Relaxed surfaces of Hf5Sn2 (C2/m)

Miller indices refer to the conventional cell with roughly a = 9.9 Å, b = 4.4 Å, c = 7.0 Å, beta = 98.1°. A slab's termination, or an adsorbate's site, needn't be the most stable one. Unless it was free, the lattice is the bulk crystal's, which may come from another functional.

A (111) slab (20 Hf and 8 Sn atoms), relaxed in r2SCAN with the first 10 atoms held:
28
Lattice="5.5934 0 0 0.6978 8.3088 0 0 0 27.6146" pbc="T T F"
Hf 1.047 2.523 11.664
Sn 3.922 0.99 12.08
Hf 1.953 7.911 12.6
Hf 4.837 6.473 13.074
Hf 2.128 5.036 13.547
Sn 5.055 3.648 14.067
Hf 2.336 2.114 14.483
Hf 5.186 0.688 14.948
Sn 3.166 7.464 15.364
Hf 6.093 6.075 15.884
Sn 2.439 7.109 7.549
Hf 5.177 5.88 8.151
Sn 5.304 2.875 8.536
Hf 2.446 4.311 8.618
Hf 2.73 1.324 9.245
Hf 5.59 0.053 9.675
Hf 3.592 6.849 10.384
Sn 0.887 5.519 10.819
Hf 3.813 3.894 11.244
Hf 3.359 4.679 16.443
Hf 0.649 3.176 16.855
Sn 3.539 1.798 17.291
Hf 0.882 0.245 17.744
Hf 4.493 7.139 18.157
Sn 1.64 5.609 18.87
Hf 4.554 4.057 19.169
Hf 1.797 2.602 19.569
Hf 4.707 1.268 19.91
